Relaxed structures from a DFT study of SiC adsorbed on Ir(211)

They can include metastable forms and reference structures, such as a clean host or a free molecule. Learned potentials proposed many of the starting structures, and made any amorphous part.

A slab (CIr72Si), relaxed in rev-vdW-DF2 with the first 36 atoms held:
74
Lattice="10.5678 0 0 -2.1136 10.3543 0 0 0 22.5" pbc="T T F"
Ir 9.511 0.863 6
Ir 7.397 2.589 6
Ir 5.284 4.314 6
Ir 3.17 6.04 6
Ir 1.057 7.766 6
Ir -1.057 9.492 6
Ir 3.523 0 6.788
Ir 1.409 1.726 6.788
Ir -0.705 3.451 6.788
Ir 7.75 5.177 6.788
Ir 5.636 6.903 6.788
Ir 3.523 8.629 6.788
Ir 5.988 0.863 7.575
Ir 3.875 2.589 7.575
Ir 1.761 4.314 7.575
Ir -0.352 6.04 7.575
Ir 8.102 7.766 7.575
Ir 5.988 9.492 7.575
Ir 0 0 8.363
Ir 8.454 1.726 8.363
Ir 6.341 3.451 8.363
Ir 4.227 5.177 8.363
Ir 2.114 6.903 8.363
Ir 0 8.629 8.363
Ir 2.466 0.863 9.151
Ir 0.352 2.589 9.151
Ir 8.806 4.314 9.151
Ir 6.693 6.04 9.151
Ir 4.579 7.766 9.151
Ir 2.466 9.492 9.151
Ir 7.045 0 9.938
Ir 4.932 1.726 9.938
Ir 2.818 3.451 9.938
Ir 0.705 5.177 9.938
Ir -1.409 6.903 9.938
Ir 7.045 8.629 9.938
Ir 9.514 0.837 10.696
Ir 7.382 2.572 10.714
Ir 5.26 4.299 10.706
Ir 3.16 6.026 10.713
Ir 1.046 7.754 10.712
Ir -1.065 9.472 10.707
Ir 9.852 3.432 11.446
Ir 1.38 1.712 11.483
Ir 7.727 5.139 11.467
Ir 5.613 6.884 11.454
Ir 3.495 8.601 11.46
Ir 1.387 10.331 11.466
Ir -0.338 6.044 12.249
Ir 8.108 7.779 12.247
Ir 5.981 0.861 12.252
Ir 3.887 2.592 12.268
Ir 1.755 4.314 12.254
Ir 5.98 9.492 12.254
Ir 8.457 1.685 13.071
Ir 4.223 5.172 13.15
Ir 2.114 6.901 13.149
Ir 0.006 8.632 13.145
Ir -2.095 10.319 13.113
Ir 6.329 3.484 13.18
Ir 2.44 0.85 13.794
Ir 6.673 6.059 13.788
Ir 4.557 7.717 13.773
Ir 2.439 9.483 13.792
Ir 0.345 2.567 13.93
Ir 8.786 4.426 13.87
Ir 2.768 3.388 14.508
Ir 0.711 5.179 14.515
Ir 9.103 6.903 14.507
Ir 6.98 8.569 14.498
Ir 4.872 10.243 14.518
Ir 4.862 1.668 14.553
C 9.107 2.694 14.794
Si 7.229 2.205 15.155

A slab (CIr72Si), relaxed in rev-vdW-DF2 with the first 36 atoms held:
74
Lattice="10.5678 0 0 -2.1136 10.3543 0 0 0 22.5" pbc="T T F"
Ir 9.511 0.863 6
Ir 7.397 2.589 6
Ir 5.284 4.314 6
Ir 3.17 6.04 6
Ir 1.057 7.766 6
Ir -1.057 9.492 6
Ir 3.523 0 6.788
Ir 1.409 1.726 6.788
Ir -0.705 3.451 6.788
Ir 7.75 5.177 6.788
Ir 5.636 6.903 6.788
Ir 3.523 8.629 6.788
Ir 5.988 0.863 7.575
Ir 3.875 2.589 7.575
Ir 1.761 4.314 7.575
Ir -0.352 6.04 7.575
Ir 8.102 7.766 7.575
Ir 5.988 9.492 7.575
Ir 0 0 8.363
Ir 8.454 1.726 8.363
Ir 6.341 3.451 8.363
Ir 4.227 5.177 8.363
Ir 2.114 6.903 8.363
Ir 0 8.629 8.363
Ir 2.466 0.863 9.151
Ir 0.352 2.589 9.151
Ir 8.806 4.314 9.151
Ir 6.693 6.04 9.151
Ir 4.579 7.766 9.151
Ir 2.466 9.492 9.151
Ir 7.045 0 9.938
Ir 4.932 1.726 9.938
Ir 2.818 3.451 9.938
Ir 0.705 5.177 9.938
Ir -1.409 6.903 9.938
Ir 7.045 8.629 9.938
Ir 9.499 0.848 10.716
Ir 7.37 2.578 10.687
Ir 5.265 4.297 10.714
Ir 3.162 6.03 10.71
Ir 1.044 7.744 10.714
Ir -1.062 9.462 10.687
Ir 1.378 1.698 11.477
Ir 9.842 3.415 11.477
Ir 7.728 5.154 11.456
Ir 5.62 6.882 11.46
Ir 3.505 8.608 11.46
Ir 1.39 10.328 11.456
Ir 1.765 4.319 12.249
Ir 6.007 0.86 12.272
Ir 3.878 2.598 12.257
Ir -0.344 6.045 12.257
Ir 8.096 7.783 12.272
Ir 5.984 9.486 12.257
Ir 8.417 1.755 13.119
Ir 6.34 3.452 13.118
Ir 0.001 8.628 13.118
Ir -2.077 10.324 13.119
Ir 4.231 5.179 13.161
Ir 2.115 6.907 13.161
Ir 2.492 0.856 13.789
Ir 8.794 4.339 13.789
Ir 6.677 6.02 13.773
Ir 4.543 7.721 13.764
Ir 2.45 9.471 13.773
Ir 0.374 2.615 13.904
Ir 4.882 1.653 14.504
Ir 2.809 3.392 14.506
Ir 0.648 5.156 14.506
Ir 9.097 6.84 14.504
Ir 7.055 8.53 14.626
Ir 4.833 10.344 14.626
Si 9.643 1.024 15.067
C 6.401 9.997 15.696

A slab (CIr72Si), relaxed in rev-vdW-DF2 with the first 36 atoms held:
74
Lattice="10.5678 0 0 -2.1136 10.3543 0 0 0 22.5" pbc="T T F"
Ir 9.511 0.863 6
Ir 7.397 2.589 6
Ir 5.284 4.314 6
Ir 3.17 6.04 6
Ir 1.057 7.766 6
Ir -1.057 9.492 6
Ir 3.523 0 6.788
Ir 1.409 1.726 6.788
Ir -0.705 3.451 6.788
Ir 7.75 5.177 6.788
Ir 5.636 6.903 6.788
Ir 3.523 8.629 6.788
Ir 5.988 0.863 7.575
Ir 3.875 2.589 7.575
Ir 1.761 4.314 7.575
Ir -0.352 6.04 7.575
Ir 8.102 7.766 7.575
Ir 5.988 9.492 7.575
Ir 0 0 8.363
Ir 8.454 1.726 8.363
Ir 6.341 3.451 8.363
Ir 4.227 5.177 8.363
Ir 2.114 6.903 8.363
Ir 0 8.629 8.363
Ir 2.466 0.863 9.151
Ir 0.352 2.589 9.151
Ir 8.806 4.314 9.151
Ir 6.693 6.04 9.151
Ir 4.579 7.766 9.151
Ir 2.466 9.492 9.151
Ir 7.045 0 9.938
Ir 4.932 1.726 9.938
Ir 2.818 3.451 9.938
Ir 0.705 5.177 9.938
Ir -1.409 6.903 9.938
Ir 7.045 8.629 9.938
Ir 9.497 0.842 10.713
Ir 7.384 2.569 10.708
Ir 5.27 4.298 10.727
Ir 3.154 6.023 10.708
Ir 1.039 7.748 10.713
Ir -1.056 9.493 10.694
Ir 9.846 3.425 11.447
Ir 3.501 8.606 11.447
Ir 1.389 1.702 11.458
Ir 7.725 5.159 11.462
Ir 5.623 6.875 11.462
Ir 1.39 10.33 11.458
Ir 8.124 7.792 12.229
Ir 5.982 0.885 12.266
Ir 3.869 2.581 12.261
Ir 1.784 4.313 12.266
Ir -0.351 6.04 12.251
Ir 5.989 9.492 12.251
Ir 8.438 1.725 13.129
Ir 2.116 6.887 13.129
Ir -0.005 8.619 13.141
Ir 8.446 10.347 13.141
Ir 6.354 3.418 13.226
Ir 4.192 5.184 13.227
Ir 2.43 0.819 13.775
Ir 0.283 2.552 13.768
Ir 8.845 4.287 13.783
Ir 4.545 7.798 13.783
Ir 2.444 9.417 13.768
Ir 6.731 6.086 13.867
Ir 4.853 1.569 14.548
Ir 2.68 3.343 14.548
Ir 0.644 5.101 14.499
Ir 9.131 6.84 14.491
Ir 6.99 8.589 14.491
Ir 4.87 10.28 14.499
C 5.633 4.742 14.673
Si 4.682 3.577 15.744
